Relaxed structures from a DFT study of a regular Hf-O bond near the interface of amorphous HfO2 on amorphous InGa3Zn2O8

They can include metastable forms and reference structures, such as a clean host or a free molecule. Learned potentials proposed many of the starting structures, and made any amorphous part.

A reaction's end (Ga30H2Hf40In10O161Zn20), relaxed in HSE06:
263
Lattice="11 0 0 0 11 0 0 0 25.96" pbc="T T T"
O 6.323 8.361 0.023
Ga 0.87 4.851 0.202
O 0.628 1.325 0.377
Ga 1.823 9.326 0.564
O 4.52 5.745 0.741
O 4.29 10.979 0.665
O 0.61 7.972 0.787
O 3.471 8.454 0.92
Zn 4.755 1.887 0.999
O 10.269 5.827 0.961
In 9.734 2.435 1.104
O 7.696 9.955 1.343
Zn 7.277 0.851 1.716
O 1.834 5.487 1.695
O 7.199 5.855 1.721
Zn 7.095 7.958 1.812
In 9.768 9.83 1.857
O 1.012 10.339 1.926
Ga 1.39 1.28 2.13
O 6.222 2.608 2.147
Zn 5.72 4.571 2.101
Ga 4.505 9.764 2.096
O 3.143 2.01 2.181
Ga 0.511 6.754 2.279
O 9.067 7.786 2.345
O 0.581 3.011 2.401
O 9.342 0.867 2.487
Ga 8.907 5.591 2.55
In 3.465 6.755 2.468
O 8.903 3.71 2.571
Zn 2.62 3.825 2.706
O 5.226 8.066 2.868
O 5.764 0.043 2.986
O 1.707 7.848 3.154
O 4.233 4.889 3.37
O 3.329 10.155 3.455
Zn 7.557 2.849 3.632
O 10.599 5.768 3.564
Zn 4.03 0.991 3.706
Ga 1.494 9.662 3.719
Ga 0.169 4.044 3.91
O 10.294 9.649 3.986
O 1.179 0.74 4.064
O 8.186 6.058 4.301
In 10.099 0.791 4.519
In 9.072 7.952 4.495
Ga 6.756 10.641 4.455
O 1.905 4.247 4.575
Ga 5.475 7.867 4.708
O 7.116 8.878 4.66
O 8.033 0.953 4.942
O 3.465 6.87 4.861
O 10.289 2.924 5.068
O 6.599 3.578 5.075
Ga 3.47 5.031 5.159
O 3.691 1.932 5.285
Ga 7.226 5.189 5.563
O 1.613 9.326 5.568
O 5.897 6.429 5.722
O 5.88 0.219 5.957
In 1.903 1.241 6.029
Ga 2.756 8.034 6.064
Zn 5.088 2.878 6.155
O 4.571 8.678 6.297
O 9.739 7.906 6.449
O 10.814 0.327 6.564
Zn 0.034 9.321 6.701
Ga 7.472 1.06 6.767
Ga 10.504 3.352 6.847
O 4.088 4.5 6.828
Ga 4.729 10.358 7.069
O 10.513 5.136 7.185
O 7.928 5.18 7.288
O 1.112 2.612 7.379
Zn 5.63 7.216 7.422
O 3.034 10.998 7.393
O 6.352 2.298 7.543
O 9.129 2.311 7.618
Ga 9.103 6.613 7.597
O 2.021 7.472 7.643
O 8.337 10.745 7.802
Zn 0.908 5.904 8.106
Ga 9.948 0.626 8.239
O 7.388 7.641 8.206
O 5.798 10.367 8.541
In 7.695 3.583 8.687
O 0.409 9.852 8.673
Ga 4.206 4.646 8.752
Ga 7.444 9.395 8.844
O 4.518 6.639 8.902
Ga 2.221 10.37 8.937
Zn 5.527 1.405 9.108
Zn 1.896 2.516 9.115
O 3.868 2.847 9.22
O 10.178 6.89 9.166
O 2.293 5.456 9.412
Ga 2.804 7.385 9.379
O 6.013 4.624 9.53
O 3.466 9.156 9.556
O 7.201 1.995 10.047
Ga 10.729 8.713 10.014
O 2.083 0.776 10.053
O 9.926 0.954 10.086
O 8.937 9.311 10.135
In 6.324 6.608 10.176
O 0.761 3.232 10.524
O 8.758 4.173 10.525
O 6.394 8.801 10.467
Ga 9.523 5.868 10.629
O 1.342 7.839 10.563
Ga 4.829 9.818 10.709
O 4.962 0.62 10.765
Ga 8.297 0.875 10.992
Ga 1.631 4.767 11.118
O 8.14 6.868 11.145
Zn 0.594 0.536 11.167
In 3.917 2.225 11.395
O 3.326 4.232 11.489
Zn 7.112 3.377 11.59
O 10.985 5.493 11.638
Ga 7.92 8.768 11.672
O 0.168 9.654 11.816
In 10.217 3.083 11.969
O 5.27 6.57 11.952
O 7.656 10.649 12.191
O 4.435 9.322 12.416
O 8.331 2.06 12.492
Ga 4.584 5.03 12.5
Ga 1.187 8.103 12.481
O 5.484 3.393 12.587
O 2.998 1.165 12.914
O 0.11 1.323 12.892
O 2.127 6.467 12.87
O 1.305 3.812 13.211
Zn 5.671 8.05 13.231
O 10.628 7.503 13.395
O 7.577 8.212 13.362
Zn 10.448 10.417 13.438
Zn 3.415 10.333 13.598
O 9.77 4.172 13.697
Hf 0.251 5.577 13.775
Hf 1.708 2.124 14.049
Hf 7.439 0.736 14.061
O 2.122 8.71 14.105
O 4.342 5.29 14.331
Zn 9.041 7.676 14.516
Hf 3.114 6.947 14.684
O 8.95 10.668 14.656
O 7.125 4.305 14.787
O 5.705 1.724 14.862
H 7.01 5.267 15.021
O 4.853 7.942 15.005
O 0.363 10.549 15.149
Hf 5.116 3.592 15.176
O 8.579 2.04 15.29
O 1.611 5.686 15.31
O 6.261 10.365 15.29
O 3.115 2.933 15.442
O 3.094 10.852 15.44
O 9.993 5.92 15.503
Hf 9.028 4.008 15.612
H 5.745 6.414 15.569
O 0.635 1.993 15.774
O 6.632 6.4 15.96
Hf 10 0.787 16.083
O 8.275 8.309 16.119
Hf 1.596 9.428 16.173
Hf 4.827 0.402 16.312
Hf 6.293 8.604 16.453
O 2.673 7.644 16.62
O 0.007 8.091 16.817
O 10.896 4.038 16.944
Hf 0.555 6.143 16.979
O 5.406 3.969 17.08
Hf 1.848 2.983 17.172
O 8.319 4.407 17.456
O 4.785 9.733 17.479
O 10.043 10.438 17.602
O 6.034 1.174 17.747
O 3.494 1.848 17.879
O 9.535 1.892 17.858
O 5.457 7.332 17.937
Hf 9.157 8.582 17.869
O 2.192 10.092 17.925
O 2.078 4.842 17.977
Hf 6.771 5.682 17.994
O 7.359 9.607 18.111
Hf 3.624 8.133 18.462
O 1.038 1.762 18.619
O 8.212 6.899 18.695
Hf 5.254 2.799 18.847
Hf 9.981 3.711 18.806
O 10.7 5.79 18.844
O 1.653 7.601 19.117
Hf 2.685 0.509 19.348
Hf 10.166 0.557 19.273
Hf 6.568 0.028 19.399
O 5.972 4.72 19.515
O 3.743 6.387 19.681
O 10.113 8.408 19.68
O 6.947 2.129 19.877
Hf 1.747 5.678 19.9
O 4.66 0.944 20.02
O 8.697 4.566 20.076
O 3.466 9.466 20.074
O 0.808 10.767 20.191
O 8.484 10.856 20.21
O 0.647 3.954 20.263
Hf 9.449 6.48 20.441
O 9.834 2.188 20.482
O 4.138 3.404 20.462
Hf 0.896 8.777 20.614
O 6.24 9.815 21.059
O 2.341 1.631 21.161
Hf 4.671 5.297 21.195
Hf 7.645 3.309 21.348
O 0.37 6.762 21.317
O 8.096 7.674 21.372
Hf 0.558 2.4 21.534
O 2.597 5.543 21.754
Hf 4.422 9.055 21.88
Hf 8.193 9.62 21.883
Hf 4.202 2.011 22.034
O 6.583 4.895 22.015
O 5.306 7.178 22.001
O 10.33 9.49 22.02
O 2.325 8.412 22.129
O 9.076 5.554 22.372
O 6.224 2.166 22.531
O 4.212 10.967 22.543
O 4.208 3.966 22.927
Hf 7.226 6.645 22.93
O 8.683 2.813 23.01
Hf 1.646 6.748 23.086
O 0.427 0.968 23.245
O 0.463 3.518 23.151
O 7.279 8.673 23.543
O 8.72 10.745 23.561
Hf 10.727 10.175 23.827
Hf 9.618 4.413 23.936
O 0.344 8.198 23.988
O 4.305 8.924 24.032
O 3.159 1.705 24.055
Hf 7.096 2.193 24.432
O 3.131 6.362 24.406
O 0.323 5.789 24.527
O 5.814 5.964 24.483
Hf 3.923 10.856 24.571
O 6.08 0.293 24.696
Hf 1.26 2.202 24.672
O 8.564 6.439 24.659
Hf 4.141 4.485 24.807
O 1.91 10.266 24.962
O 8.024 3.893 25.139
Hf 7.515 9.957 25.179
O 5.408 2.998 25.418
Hf 10.211 7.354 25.412
Hf 4.656 7.456 25.373
O 2.331 3.833 25.486
O 10.675 3.496 25.551
O 9.634 9.394 25.57
Zn 7.219 5.489 25.819
O 8.208 1.259 25.908
